Relaxed point defects in ZnBe3Te4 (P-43m)

Each is one defect in a periodic cell, named by the atoms that it adds and removes. Nearby atoms may have rearranged, and its site needn't be the most stable one. Unless it was free, the lattice is the bulk crystal's, which may come from another functional.

As in place of one Zn atom (AsBe18Te24Zn5, charge +3), relaxed in r2SCAN:
48
Lattice="-5.7768 -5.7768 5.7768 -5.7768 5.7768 5.7768 -5.7768 0 -11.5537" pbc="T T T"
Be -8.699 0.111 -8.626
Te -7.281 1.529 -7.252
Be -8.62 -2.842 -5.859
Zn -11.545 0.045 -5.775
Zn -5.78 -0.021 -5.766
Be -8.627 2.876 -5.678
Te -10.013 -4.243 -4.256
Te -7.292 -1.522 -4.276
Te -10.033 1.49 -4.263
Be -11.616 -2.844 -2.851
Be -2.941 -0.084 -2.931
Be -8.65 -0.014 -2.873
Be -11.458 2.877 -2.869
Be -5.769 2.858 -2.868
Te -7.283 -4.285 -1.523
Te -15.796 -1.507 -1.529
Te -10.038 -1.531 -1.514
Te -4.309 -1.499 -1.508
Te -13.023 1.527 -1.524
Te -7.282 1.491 -1.496
Te -10.045 4.28 -1.49
Be -8.663 -2.922 0
Zn -11.528 -0.013 -0.016
Zn -5.799 -0.009 0.003
Be -8.662 2.864 0
Te -10.049 -4.29 1.513
Te -13.017 -1.503 1.502
Te -7.287 -1.524 1.51
Te -1.534 -1.505 1.52
Te -10.051 1.49 1.486
Te -4.306 1.523 1.521
Te -7.274 4.287 1.482
Be -5.714 -2.846 2.842
Be -14.388 -0.085 2.923
Be -8.679 -0.008 2.868
Be -11.557 2.86 2.863
Be -5.871 2.876 2.865
Te -7.317 -4.244 4.249
Te -10.031 -1.523 4.267
Te -4.27 -1.477 4.26
Te -7.287 1.485 4.266
Zn -11.547 -0.018 5.744
Be -8.703 2.873 5.672
As -5.778 -5.764 5.777
Be -8.712 -2.845 5.856
Te -10.046 1.526 7.244
Te -7.285 -1.476 7.285
Be -8.629 0.11 8.623

As in place of one Zn atom (AsBe18Te24Zn5, charge -1), relaxed in r2SCAN:
48
Lattice="-5.7768 -5.7768 5.7768 -5.7768 5.7768 5.7768 -5.7768 0 -11.5537" pbc="T T T"
Te -7.26 1.49 -7.293
Be -8.651 -2.806 -5.805
Zn -5.742 0.024 -5.803
Be -8.698 2.907 -5.797
As -10.988 5.241 -5.228
Te -7.251 -1.445 -4.294
Te -10.063 1.51 -4.282
Te -9.946 -4.024 -4.152
Be -5.791 -2.87 -2.895
Be -11.595 -2.804 -2.863
Be -8.683 0.011 -2.903
Be -2.848 0.087 -2.868
Be -11.584 2.881 -2.891
Te -7.266 -4.263 -1.49
Te -10.065 -1.45 -1.471
Te -4.275 -1.483 -1.541
Te -13.08 1.481 -1.471
Te -7.289 1.513 -1.52
Te -10.068 4.272 -1.523
Be -8.664 -2.871 -0.007
Zn -11.578 0.008 0.04
Zn -5.784 -0.006 -0.042
Be -8.684 2.906 -0.016
Te -4.278 1.499 1.435
Te -10.05 -4.252 1.487
Te -13.084 -1.503 1.502
Te -7.281 -1.475 1.476
Te -10.062 1.521 1.502
Te -7.305 4.293 1.477
Te -1.662 -1.631 1.587
Be -14.494 0.023 2.845
Be -5.825 2.854 2.797
Be -11.555 -2.873 2.871
Be -5.849 -2.901 2.905
Be -8.68 0.004 2.865
Be -2.925 0.04 2.882
Te -4.195 4.137 4.073
Te -7.225 -4.303 4.307
Te -10.062 -1.483 4.255
Te -4.298 -1.473 4.256
Te -7.298 1.504 4.251
Be -8.633 -2.907 5.686
Be -8.733 2.865 5.73
Zn -11.561 -0.006 5.762
Zn -5.779 0.013 5.766
Te -7.296 -1.474 7.242
Te -10.099 1.501 7.263
Be -8.672 0.033 8.62

As in place of one Zn atom (AsBe18Te24Zn5, charge -3), loosely relaxed in r2SCAN:
48
Lattice="-5.7768 -5.7768 5.7768 -5.7768 5.7768 5.7768 -5.7768 0 -11.5537" pbc="T T T"
Be -8.669 -0.095 -8.629
Te -7.256 1.464 -7.333
Te -10.033 -1.524 -7.227
Te -10.021 4.237 -7.212
Be -8.632 2.875 -5.854
Zn -5.761 0.05 -5.809
Be -8.657 -2.936 -5.703
Te -10.028 -4.293 -4.265
Te -13.009 -1.615 -4.281
Te -7.233 -1.467 -4.274
Te -10.024 1.492 -4.3
Te -13.069 4.1 -4.127
Be -11.447 -2.896 -2.902
Be -5.772 -2.863 -2.861
Be -8.622 0.059 -2.904
Be -14.441 -0.15 -2.849
Be -11.482 2.832 -2.821
Be -2.242 -0.314 -2.051
Te -7.236 1.623 -1.565
Te -7.308 -4.194 -1.474
Te -10.029 -1.406 -1.535
Te -13.044 1.463 -1.488
Te -9.998 4.3 -1.477
Te -4.249 -1.564 -1.433
As -1.123 0.241 -0.261
Zn -5.699 0.125 -0.133
Be -8.719 -2.781 -0.025
Zn -11.536 0.012 0.016
Be -8.609 2.96 0.051
Te -7.253 -1.295 1.341
Te -10.161 -4.128 1.365
Te -13.111 -1.439 1.452
Te -4.245 1.426 1.547
Te -10.045 1.572 1.48
Te -7.201 4.291 1.618
Be -5.703 -2.728 2.743
Be -11.554 -2.723 2.77
Be -14.444 0.089 2.876
Be -8.708 0.06 2.878
Be -5.654 2.88 2.926
Te -7.628 -3.67 3.707
Te -10.185 -1.326 4.197
Te -7.256 1.493 4.298
Zn -5.799 -0.055 5.8
Zn -11.615 0.05 5.784
Be -8.667 2.795 5.877
Be -8.011 -3.737 6.105
Te -10.045 1.427 7.327

As in place of one Zn atom (AsBe18Te24Zn5, charge -2, atomic moments summing to 0.5 μB), loosely relaxed in r2SCAN:
48
Lattice="-5.7768 -5.7768 5.7768 -5.7768 5.7768 5.7768 -5.7768 0 -11.5537" pbc="T T T"
Te -7.224 1.455 -7.377
Be -8.651 2.797 -5.897
Be -8.61 -2.717 -5.793
Zn -5.674 0.08 -5.833
Te -7.173 -1.367 -4.294
Te -10.065 1.489 -4.288
Te -9.741 -3.771 -3.965
Be -8.663 0.033 -2.893
Be -2.82 0.065 -2.862
Be -11.67 2.802 -2.866
Be -5.767 2.877 -2.906
Be -5.772 -2.832 -2.822
Be -11.574 -2.724 -2.841
Te -4.229 -1.478 -1.511
Te -7.267 1.504 -1.495
Te -10.121 4.179 -1.514
Te -7.211 -4.191 -1.439
Te -10.055 -1.374 -1.407
Te -13.148 1.456 -1.443
Be -8.583 -2.83 0.007
Zn -5.762 -0.033 -0.025
Be -8.686 2.875 0.001
Zn -11.608 0.055 0.079
As -16.577 -0.082 0.715
Te -13.066 -1.603 1.428
Te -4.262 1.471 1.427
Te -9.987 -4.231 1.489
Te -7.264 -1.453 1.535
Te -10.077 1.529 1.546
Te -7.295 4.264 1.474
Be -15.089 -0.509 2.235
Be -2.874 -0.045 2.801
Be -5.8 2.813 2.801
Be -5.823 -2.913 2.925
Be -8.69 0.002 2.899
Te -4.278 -1.452 4.246
Te -4.291 4.103 4.164
Te -7.221 -4.306 4.312
Te -10.079 -1.493 4.273
Te -7.304 1.482 4.262
Be -8.635 -2.918 5.7
Zn -11.583 0.03 5.775
Zn -5.786 -0.004 5.77
Be -8.731 2.818 5.784
Te -7.313 -1.461 7.263
Te -10.1 1.457 7.314
Te -7.372 4.119 7.276
Be -8.743 -0.052 8.691

As in place of one Zn atom (AsBe36Te48Zn11, charge +1), relaxed in r2SCAN:
96
Lattice="5.7768 11.5537 5.7768 5.7768 5.7768 -11.5537 -5.7768 11.5537 -5.7768" pbc="T T T"
Be 2.895 11.546 -14.433
Be 0.031 14.402 -14.4
Be 2.917 17.288 -14.412
Te 1.493 15.83 -13.041
Zn 5.775 11.574 -11.554
Zn 5.769 17.314 -11.559
As 5.776 28.868 -11.55
Be 2.861 8.696 -11.514
Zn 0.016 11.571 -11.548
Be 2.894 14.434 -11.547
Zn 0.002 17.342 -11.544
Be 2.885 20.212 -11.546
Te 4.28 10.062 -10.053
Te -1.496 15.83 -10.057
Te 4.278 15.826 -10.056
Te 4.283 21.602 -10.058
Te 1.51 13.056 -10.046
Te 1.505 18.829 -10.047
Be -0.002 8.673 -8.656
Be -2.845 11.587 -8.707
Be 2.885 11.551 -8.655
Be 0.009 14.445 -8.67
Be 5.771 14.433 -8.669
Be 2.889 17.32 -8.663
Be 8.636 17.291 -8.692
Be 0.002 20.215 -8.666
Be 5.774 20.21 -8.662
Be 2.887 23.091 -8.666
Be 2.844 5.812 -8.621
Be 5.744 8.696 -8.63
Te 4.268 7.284 -7.274
Te 1.496 10.055 -7.271
Te 7.27 10.062 -7.266
Te -1.499 13.061 -7.285
Te 4.267 13.061 -7.284
Te 1.497 15.829 -7.274
Te 7.265 15.829 -7.272
Te 4.267 18.836 -7.28
Te 1.491 21.612 -7.273
Te 7.273 21.608 -7.27
Te 4.271 24.594 -7.269
Be 2.894 2.895 -5.777
Zn 0.005 5.791 -5.758
Be 2.883 8.669 -5.766
Zn 0.006 11.564 -5.773
Zn 5.751 11.559 -5.784
Be 2.886 14.438 -5.774
Be 8.627 14.404 -5.8
Be -2.854 14.473 -5.809
Zn -0.009 17.334 -5.801
Zn 5.767 17.341 -5.784
Be 2.881 20.218 -5.782
Be -2.848 8.627 -5.747
Te 1.507 7.279 -4.266
Te -1.488 10.053 -4.282
Te 4.279 10.052 -4.278
Te 7.265 13.038 -4.276
Te 1.505 13.05 -4.271
Te -1.49 15.837 -4.283
Te 4.28 15.834 -4.286
Te 1.5 18.814 -4.288
Te 7.269 18.839 -4.271
Te 4.285 21.613 -4.294
Te -4.205 13.136 -4.205
Te 9.951 15.746 -4.17
Be 0.04 2.92 -2.915
Be 2.896 5.774 -2.891
Be 0.006 8.658 -2.881
Be 2.889 11.543 -2.887
Be 0.008 14.435 -2.89
Be 5.769 14.441 -2.893
Be 2.888 17.314 -2.889
Be -0.023 20.182 -2.926
Te 1.603 21.525 -1.6
Te 1.499 4.286 -1.495
Te -1.505 7.281 -1.506
Te 4.268 7.283 -1.509
Te 1.497 10.051 -1.498
Te -1.5 13.053 -1.5
Te 4.273 13.057 -1.508
Te 1.496 15.827 -1.492
Te 7.257 15.837 -1.491
Te -1.507 18.831 -1.508
Te 4.286 18.815 -1.503
Be 2.883 8.656 -0.004
Zn 5.768 11.562 -0.006
Be 2.891 14.432 -0.002
Zn -0.005 17.328 -0.005
Te 1.503 7.28 1.504
Te 4.279 10.051 1.491
Te 1.492 13.046 1.492
Te 7.282 13.06 1.495
Te 4.281 15.829 1.499
Te 1.504 18.826 1.503
Be 2.881 5.77 2.882
Te 4.204 13.143 4.202

As in place of one Zn atom (AsBe36Te48Zn11, atomic moments summing to 0.5 μB), relaxed in r2SCAN:
96
Lattice="5.7768 11.5537 5.7768 5.7768 5.7768 -11.5537 -5.7768 11.5537 -5.7768" pbc="T T T"
Te 1.485 15.837 -13.07
Be 2.881 14.443 -11.564
Zn 0.001 17.335 -11.564
Be 2.893 20.217 -11.54
Te 4.271 10.059 -10.066
Te 1.498 13.05 -10.062
Te -1.498 15.834 -10.064
Te 4.283 15.826 -10.07
Te 1.502 18.823 -10.053
Te 4.287 21.604 -10.051
Be 2.885 11.548 -8.673
Be 0.003 14.437 -8.68
Be 5.772 14.433 -8.671
Be 2.897 17.316 -8.673
Be -0.002 20.209 -8.667
Be 5.79 20.206 -8.663
Be 2.886 23.082 -8.656
Be 5.749 8.719 -8.631
Be 5.751 25.954 -8.633
Te 4.264 7.283 -7.282
Te 1.492 10.058 -7.276
Te 7.275 10.072 -7.252
Te 4.268 13.05 -7.284
Te -1.504 13.06 -7.29
Te 1.502 15.819 -7.29
Te 7.267 15.824 -7.285
Te 4.279 18.822 -7.285
Te 1.491 21.597 -7.271
Te 7.292 21.592 -7.28
Te 4.265 24.568 -7.245
Be 2.874 8.66 -5.775
Zn -0.011 11.556 -5.775
Zn 5.742 11.552 -5.764
Be 2.888 14.432 -5.779
Be 8.6 14.39 -5.798
Be -2.853 14.496 -5.804
Zn 0.014 17.328 -5.813
Zn 5.783 17.324 -5.782
Be 2.898 20.209 -5.785
Be 8.695 20.186 -5.8
Zn 5.8 23.085 -5.787
Be 2.886 25.983 -5.769
As -5.44 11.199 -5.44
Te 1.492 7.273 -4.279
Te 4.265 10.042 -4.276
Te -1.517 10.06 -4.292
Te 1.501 13.046 -4.277
Te 7.249 13.02 -4.263
Te -1.473 15.848 -4.28
Te 4.286 15.82 -4.288
Te 1.515 18.797 -4.306
Te 7.275 18.833 -4.285
Te 4.302 21.598 -4.297
Te -4.158 13.237 -4.158
Te 9.866 15.693 -4.144
Be -0.021 20.167 -2.954
Be 2.928 23.125 -2.952
Be 2.881 5.771 -2.894
Be -0.01 8.667 -2.897
Be 2.881 11.54 -2.882
Be -2.865 11.576 -2.865
Be 0.014 14.44 -2.884
Be 5.769 14.43 -2.88
Be 2.899 17.305 -2.892
Be 8.603 17.347 -2.851
Be 5.785 20.207 -2.889
Te 1.632 21.473 -1.69
Te 1.489 4.281 -1.509
Te -1.513 7.281 -1.515
Te 4.271 7.273 -1.511
Te 1.487 10.048 -1.497
Te 4.269 13.044 -1.499
Te -1.475 13.064 -1.476
Te 1.505 15.827 -1.491
Te 7.257 15.821 -1.477
Te -1.503 18.826 -1.505
Te 4.31 18.789 -1.511
Zn -0.009 5.78 -0.013
Be 2.884 8.655 -0.005
Zn 5.773 11.546 0.005
Zn 0.021 11.561 0.017
Be 2.892 14.429 0.014
Zn 0.002 17.328 -0.002
Zn 5.769 17.308 0.023
Be 2.921 20.179 -0.028
Te 1.495 7.27 1.494
Te 4.27 10.047 1.489
Te 1.518 13.039 1.518
Te 7.269 13.055 1.498
Te 4.274 15.817 1.514
Te 1.491 18.844 1.489
Be 2.887 5.773 2.885
Be 2.922 11.56 2.921
Be 5.753 14.41 2.916
Be 2.879 17.323 2.879
Te 4.308 13.024 4.306

As in place of one Zn atom (AsBe36Te48Zn11, charge +2, atomic moments summing to 0.7 μB), loosely relaxed in r2SCAN:
96
Lattice="5.7768 11.5537 5.7768 5.7768 5.7768 -11.5537 -5.7768 11.5537 -5.7768" pbc="T T T"
Be 0.066 14.405 -14.397
Te 4.27 24.595 -13.058
Te 1.502 15.83 -13.031
Be -2.871 14.465 -11.555
Be 2.849 8.711 -11.489
Zn 0.014 11.568 -11.544
Be 2.903 14.435 -11.535
Zn 0.008 17.348 -11.537
Be 2.884 20.215 -11.543
Te 4.275 10.081 -10.053
Te 1.499 13.058 -10.051
Te -1.494 15.845 -10.06
Te 4.283 15.84 -10.056
Te 4.277 21.611 -10.055
Te 1.502 18.838 -10.046
Te 7.281 24.593 -10.047
Be -2.851 11.618 -8.7
Be 2.877 11.566 -8.65
Be 5.762 14.433 -8.672
Be 0.013 14.464 -8.674
Be 2.888 17.33 -8.663
Be 5.767 20.218 -8.661
Be 2.89 23.1 -8.668
Be 2.851 5.842 -8.625
Be -0.003 8.689 -8.648
Be 5.713 8.707 -8.626
Te 4.27 7.286 -7.259
Te 1.493 10.067 -7.27
Te 7.274 10.054 -7.279
Te -1.482 13.064 -7.283
Te 4.27 13.062 -7.275
Te 1.495 15.847 -7.271
Te 7.255 15.836 -7.276
Te 4.27 18.841 -7.277
Te 9.98 18.912 -7.348
Te 1.498 21.618 -7.276
Te 7.277 21.612 -7.277
Te 4.279 24.612 -7.279
Zn 0.011 5.793 -5.763
Be 2.881 8.687 -5.764
Zn 0.016 11.571 -5.768
Zn 5.764 11.567 -5.788
Be 8.622 14.405 -5.836
Be -2.849 14.484 -5.84
Be 2.885 14.453 -5.776
Zn -0.011 17.345 -5.79
Zn 5.758 17.347 -5.78
As 11.548 17.337 -5.78
Be 2.884 20.23 -5.783
Be -2.845 8.627 -5.709
Te 1.503 7.283 -4.278
Te -1.478 10.054 -4.274
Te 4.282 10.072 -4.282
Te 1.508 13.061 -4.275
Te 7.278 13.06 -4.276
Te -1.501 15.832 -4.281
Te 4.278 15.843 -4.279
Te 1.5 18.838 -4.274
Te 7.257 18.844 -4.271
Te 4.272 21.624 -4.277
Te -4.214 13.122 -4.214
Te 9.993 15.77 -4.213
Be 0.061 2.933 -2.926
Be -2.87 5.776 -2.871
Be 2.902 5.79 -2.899
Be 0.017 8.658 -2.873
Be 5.776 8.676 -2.892
Be 2.89 11.554 -2.887
Be 0.009 14.438 -2.892
Be 5.77 14.453 -2.892
Be 2.885 17.324 -2.885
Be -0.061 20.182 -2.929
Be -2.849 11.486 -2.848
Te 1.565 21.546 -1.56
Te 1.501 4.302 -1.503
Te -1.497 7.284 -1.496
Te 4.277 7.285 -1.507
Te 1.5 10.062 -1.495
Te -1.506 13.058 -1.504
Te 4.276 13.065 -1.505
Te 1.498 15.833 -1.499
Te 7.277 15.845 -1.504
Te 4.274 18.836 -1.497
Zn 0.005 5.804 0.004
Be 2.881 8.656 -0.012
Zn -0.001 11.546 -0.002
Zn 5.773 11.57 -0.019
Be 2.892 14.442 -0.007
Zn -0.003 17.321 -0.002
Te 1.498 7.286 1.5
Te 4.278 10.06 1.478
Te 1.502 13.062 1.503
Te 7.282 13.067 1.481
Te 4.279 15.836 1.499
Be 2.847 11.488 2.849
Be 2.872 5.77 2.872

As in place of one Zn atom (AsBe18Te24Zn5, charge +2, atomic moments summing to 0.6 μB), relaxed in HSE06:
48
Lattice="-5.7768 -5.7768 5.7768 -5.7768 5.7768 5.7768 -5.7768 0 -11.5537" pbc="T T T"
Te -7.276 1.517 -7.269
Be -8.617 -2.85 -5.844
Zn -5.76 -0.016 -5.773
Be -8.626 2.873 -5.711
Te -7.282 -1.516 -4.282
Te -10.032 1.49 -4.278
Te -9.988 -4.218 -4.235
Be -11.597 -2.851 -2.861
Be -2.922 -0.06 -2.934
Be -8.647 -0.008 -2.89
Be -11.471 2.872 -2.876
Be -5.767 2.867 -2.884
Te -7.278 -4.273 -1.524
Te -10.03 -1.522 -1.527
Te -4.288 -1.506 -1.524
Te -13.025 1.52 -1.529
Te -7.278 1.496 -1.512
Te -10.032 4.272 -1.504
Be -8.659 -2.905 -0.01
Zn -11.519 -0.009 -0.015
Zn -5.791 -0.01 -0.012
Be -8.658 2.864 -0.01
Te -10.038 -4.274 1.502
Te -13.024 -1.504 1.498
Te -7.283 -1.521 1.502
Te -1.551 -1.547 1.543
Te -10.038 1.497 1.492
Te -4.288 1.519 1.506
Te -7.28 4.274 1.478
Be -5.721 -2.852 2.838
Be -14.393 -0.059 2.91
Be -8.668 -0.008 2.867
Be -2.912 0.08 2.91
Be -11.552 2.868 2.861
Be -5.844 2.873 2.854
Te -7.331 -4.217 4.213
Te -10.031 -1.518 4.255
Te -4.257 -1.491 4.251
Te -7.283 1.49 4.255
Zn -11.552 -0.017 5.744
Be -8.691 2.871 5.688
Be -8.7 -2.849 5.823
Zn -5.768 0.02 5.765
Te -10.04 1.517 7.244
Te -7.281 -1.489 7.278
Be -8.628 0.079 8.622
Te -9.986 -1.55 9.987
As -11.549 0 11.543

As in place of one Zn atom (AsBe18Te24Zn5, charge +1), relaxed in HSE06:
48
Lattice="-5.7768 -5.7768 5.7768 -5.7768 5.7768 5.7768 -5.7768 0 -11.5537" pbc="T T T"
Te -10.047 -1.497 -7.282
Te -7.275 1.5 -7.276
Be -8.629 -2.854 -5.803
Zn -5.761 -0.007 -5.778
Be -8.637 2.867 -5.74
Te -7.273 -1.497 -4.272
Te -10.041 1.495 -4.273
Te -9.967 -4.187 -4.191
Be -11.58 -2.855 -2.86
Be -14.416 0.039 -2.912
Be -8.657 0.001 -2.888
Be -2.92 -0.022 -2.924
Be -11.507 2.865 -2.863
Be -5.777 2.882 -2.886
Te -7.275 -4.26 -1.499
Te -10.042 -1.5 -1.511
Te -4.276 -1.505 -1.517
Te -13.042 1.505 -1.504
Te -7.281 1.504 -1.509
Te -10.037 4.27 -1.5
Be -8.664 -2.883 -0.003
Zn -11.538 -0.007 0.01
Zn -5.785 -0.006 -0.018
As -0.002 0.001 -0.001
Be -8.664 2.874 -0.002
Te -10.053 -4.26 1.491
Te -13.051 -1.503 1.508
Te -7.283 -1.498 1.502
Te -10.047 1.505 1.504
Te -4.283 1.505 1.498
Te -7.288 4.274 1.492
Be -5.749 -2.855 2.854
Be -14.409 -0.022 2.918
Be -8.67 0.002 2.881
Be -2.914 0.04 2.908
Be -11.554 2.883 2.879
Be -5.82 2.868 2.859
Te -7.362 -4.187 4.188
Te -4.201 4.19 4.196
Te -10.051 -1.499 4.262
Te -7.286 1.496 4.267
Be -8.694 2.864 5.734
Be -8.699 -2.854 5.798
Zn -11.564 -0.009 5.766
Zn -5.775 0.012 5.773
Te -7.28 -1.497 7.275
Te -10.054 1.498 7.269
Te -7.351 4.191 7.352

As in place of one Zn atom (AsBe18Te24Zn5, atomic moments summing to 0.5 μB), relaxed in HSE06:
48
Lattice="-5.7768 -5.7768 5.7768 -5.7768 5.7768 5.7768 -5.7768 0 -11.5537" pbc="T T T"
Te -7.261 1.492 -7.299
Be -8.63 -2.813 -5.797
Zn -5.737 0.019 -5.789
Be -8.649 2.865 -5.798
As -11.265 5.48 -5.485
Te -7.256 -1.459 -4.283
Te -10.058 1.517 -4.287
Te -9.933 -4.073 -4.159
Be -5.78 -2.871 -2.897
Be -11.574 -2.817 -2.86
Be -8.668 0.024 -2.9
Be -2.873 0.041 -2.881
Be -11.569 2.864 -2.872
Te -7.26 -4.249 -1.486
Te -10.044 -1.465 -1.493
Te -4.274 -1.493 -1.53
Te -13.069 1.494 -1.487
Te -7.287 1.518 -1.517
Te -10.054 4.285 -1.537
Be -8.66 -2.866 0.002
Zn -11.556 0.005 0.021
Zn -5.793 -0.012 -0.028
Be -8.683 2.898 -0.021
Te -10.042 -4.248 1.495
Te -13.083 -1.491 1.495
Te -7.284 -1.489 1.503
Te -10.058 1.521 1.5
Te -4.278 1.496 1.461
Te -7.31 4.28 1.485
Be -5.829 2.848 2.813
Be -11.563 -2.876 2.873
Be -5.809 -2.893 2.899
Be -14.424 0.045 2.9
Be -8.681 0.004 2.873
Be -2.931 0.029 2.894
Te -4.195 4.136 4.114
Te -7.271 -4.27 4.276
Te -10.055 -1.499 4.255
Te -4.287 -1.489 4.267
Te -7.301 1.498 4.255
Be -8.655 -2.893 5.736
Be -8.736 2.847 5.733
Zn -11.563 -0.021 5.768
Zn -5.783 0.015 5.766
Te -7.284 -1.49 7.258
Te -10.085 1.488 7.279
Te -7.434 4.136 7.364
Be -8.655 0.024 8.626

As in place of one Zn atom (AsBe18Te24Zn5, charge -1), relaxed in HSE06:
48
Lattice="-5.7768 -5.7768 5.7768 -5.7768 5.7768 5.7768 -5.7768 0 -11.5537" pbc="T T T"
Te -7.269 1.492 -7.297
Be -8.65 -2.808 -5.807
Zn -5.737 0.021 -5.8
Be -8.695 2.902 -5.798
As -10.993 5.245 -5.23
Te -7.258 -1.454 -4.289
Te -10.062 1.514 -4.282
Te -9.941 -4.021 -4.151
Be -5.792 -2.867 -2.889
Be -11.596 -2.808 -2.866
Be -8.678 0.018 -2.906
Be -2.846 0.092 -2.865
Be -11.581 2.884 -2.893
Te -7.276 -4.259 -1.494
Te -10.058 -1.456 -1.488
Te -4.269 -1.483 -1.543
Te -13.079 1.489 -1.483
Te -7.286 1.518 -1.52
Te -10.058 4.269 -1.529
Be -8.664 -2.863 -0.008
Zn -11.577 0.003 0.032
Zn -5.787 -0.012 -0.032
Be -8.684 2.905 -0.015
Te -4.278 1.506 1.441
Te -10.041 -4.243 1.489
Te -13.091 -1.503 1.501
Te -7.293 -1.479 1.492
Te -10.066 1.526 1.502
Te -7.313 4.293 1.481
Be -14.494 0.027 2.843
Be -5.826 2.859 2.801
Be -11.559 -2.87 2.864
Be -5.853 -2.906 2.91
Be -8.685 0.01 2.868
Be -2.923 0.036 2.874
Te -4.195 4.132 4.084
Te -10.057 -1.493 4.247
Te -4.292 -1.48 4.246
Te -7.221 -4.308 4.315
Te -7.298 1.505 4.25
Be -8.631 -2.909 5.686
Be -8.731 2.865 5.732
Zn -11.563 -0.006 5.761
Zn -5.779 0.01 5.766
Te -7.302 -1.478 7.248
Te -10.093 1.505 7.271
Te -7.434 4.14 7.362
Be -8.675 0.028 8.626

As in place of one Zn atom (AsBe18Te24Zn5, charge -2, atomic moments summing to 0.5 μB), relaxed in HSE06:
48
Lattice="-5.7768 -5.7768 5.7768 -5.7768 5.7768 5.7768 -5.7768 0 -11.5537" pbc="T T T"
Te -7.233 1.46 -7.384
Be -8.659 2.796 -5.904
Be -8.612 -2.715 -5.791
Zn -5.681 0.073 -5.836
Te -7.181 -1.373 -4.283
Te -10.069 1.492 -4.291
Te -9.737 -3.767 -3.956
Be -8.667 0.038 -2.896
Be -2.815 0.071 -2.856
Be -11.676 2.804 -2.872
Be -5.767 2.875 -2.909
Be -5.768 -2.826 -2.816
Be -11.579 -2.721 -2.844
Te -4.218 -1.478 -1.514
Te -7.272 1.509 -1.502
Te -10.121 4.165 -1.519
Te -7.225 -4.177 -1.447
Te -10.05 -1.379 -1.416
Te -13.153 1.463 -1.449
Be -8.585 -2.823 0.012
Zn -5.766 -0.034 -0.026
Be -8.683 2.875 0.002
Zn -11.609 0.058 0.081
As -16.565 -0.09 0.712
Te -13.071 -1.62 1.423
Te -4.255 1.478 1.43
Te -9.984 -4.233 1.49
Te -7.27 -1.455 1.545
Te -7.298 4.265 1.478
Te -10.072 1.535 1.553
Be -15.087 -0.533 2.233
Be -2.869 -0.048 2.793
Be -5.796 2.818 2.807
Be -5.83 -2.917 2.933
Be -8.685 0.008 2.905
Te -4.266 -1.463 4.232
Te -4.296 4.109 4.171
Te -7.209 -4.32 4.328
Te -10.072 -1.499 4.263
Te -7.305 1.49 4.266
Be -8.632 -2.921 5.696
Zn -11.583 0.035 5.768
Zn -5.786 -0.016 5.763
Be -8.725 2.827 5.793
Te -7.327 -1.465 7.27
Te -10.098 1.465 7.322
Te -7.357 4.132 7.267
Be -8.75 -0.053 8.695

As in place of one Zn atom (AsBe18Te24Zn5, charge -3), loosely relaxed in HSE06:
48
Lattice="-5.7768 -5.7768 5.7768 -5.7768 5.7768 5.7768 -5.7768 0 -11.5537" pbc="T T T"
Be -8.664 -0.097 -8.628
Te -7.26 1.471 -7.339
Te -10.025 -1.529 -7.235
Te -10.033 4.244 -7.209
Be -8.638 2.88 -5.86
Zn -5.754 0.058 -5.806
Be -8.663 -2.937 -5.701
Te -10.035 -4.302 -4.274
Te -13.01 -1.627 -4.27
Te -7.236 -1.473 -4.271
Te -10.02 1.498 -4.299
Te -13.072 4.101 -4.128
Be -11.442 -2.901 -2.904
Be -5.771 -2.862 -2.86
Be -8.623 0.061 -2.907
Be -14.442 -0.154 -2.845
Be -11.486 2.833 -2.825
Be -2.242 -0.318 -2.047
Te -7.241 1.628 -1.569
Te -7.315 -4.189 -1.479
Te -10.022 -1.41 -1.544
Te -13.053 1.47 -1.493
Te -9.995 4.297 -1.484
Te -4.243 -1.574 -1.43
As -1.12 0.245 -0.262
Zn -5.703 0.124 -0.124
Be -8.718 -2.776 -0.027
Zn -11.535 0.016 0.015
Be -8.609 2.963 0.051
Te -10.149 -4.111 1.376
Te -7.259 -1.307 1.356
Te -13.123 -1.44 1.452
Te -10.039 1.58 1.483
Te -4.238 1.425 1.558
Te -7.197 4.282 1.627
Be -5.702 -2.735 2.749
Be -11.56 -2.718 2.765
Be -14.449 0.092 2.872
Be -8.708 0.063 2.876
Be -5.65 2.877 2.93
Te -7.638 -3.668 3.7
Te -10.173 -1.339 4.184
Te -7.261 1.498 4.293
Zn -5.799 -0.056 5.798
Zn -11.61 0.049 5.782
Be -8.663 2.794 5.88
Be -8.012 -3.742 6.106
Te -10.036 1.431 7.333

As in place of one Zn atom (AsBe18Te24Zn5, charge +3), relaxed in HSE06:
48
Lattice="-5.7768 -5.7768 5.7768 -5.7768 5.7768 5.7768 -5.7768 0 -11.5537" pbc="T T T"
Be -8.699 0.131 -8.622
Te -7.288 1.54 -7.238
Be -8.615 -2.837 -5.87
Zn -5.773 -0.028 -5.751
Be -8.627 2.88 -5.661
Te -10.023 -4.245 -4.264
Te -13.074 -1.474 -4.253
Te -7.304 -1.534 -4.271
Te -10.033 1.486 -4.263
Be -2.943 -0.093 -2.934
Be -8.65 -0.017 -2.875
Be -11.445 2.881 -2.871
Be -5.768 2.855 -2.863
Be -11.629 -2.839 -2.843
Te -7.289 -4.283 -1.533
Te -15.795 -1.499 -1.527
Te -10.027 -1.546 -1.525
Te -4.313 -1.503 -1.516
Te -13.016 1.539 -1.534
Te -7.288 1.491 -1.5
Te -10.036 4.273 -1.489
Be -8.663 -2.928 -0.001
Zn -11.511 -0.012 -0.023
Zn -5.812 -0.012 0.011
Be -8.662 2.858 0
Te -10.041 -4.284 1.525
Te -13.012 -1.503 1.509
Te -7.297 -1.54 1.519
Te -1.532 -1.494 1.517
Te -10.042 1.491 1.493
Te -4.312 1.536 1.53
Te -7.285 4.28 1.482
Be -5.704 -2.842 2.836
Be -14.386 -0.093 2.925
Be -8.679 -0.014 2.869
Be -11.559 2.856 2.858
Be -5.884 2.88 2.865
Te -4.254 -1.478 4.243
Te -7.309 -4.246 4.26
Te -10.021 -1.534 4.263
Te -7.293 1.485 4.26
Zn -11.552 -0.024 5.738
Be -8.702 2.878 5.656
As -5.777 -5.764 5.774
Zn -5.773 0.031 5.772
Be -8.717 -2.837 5.868
Te -10.039 1.539 7.233
Be -8.628 0.129 8.619
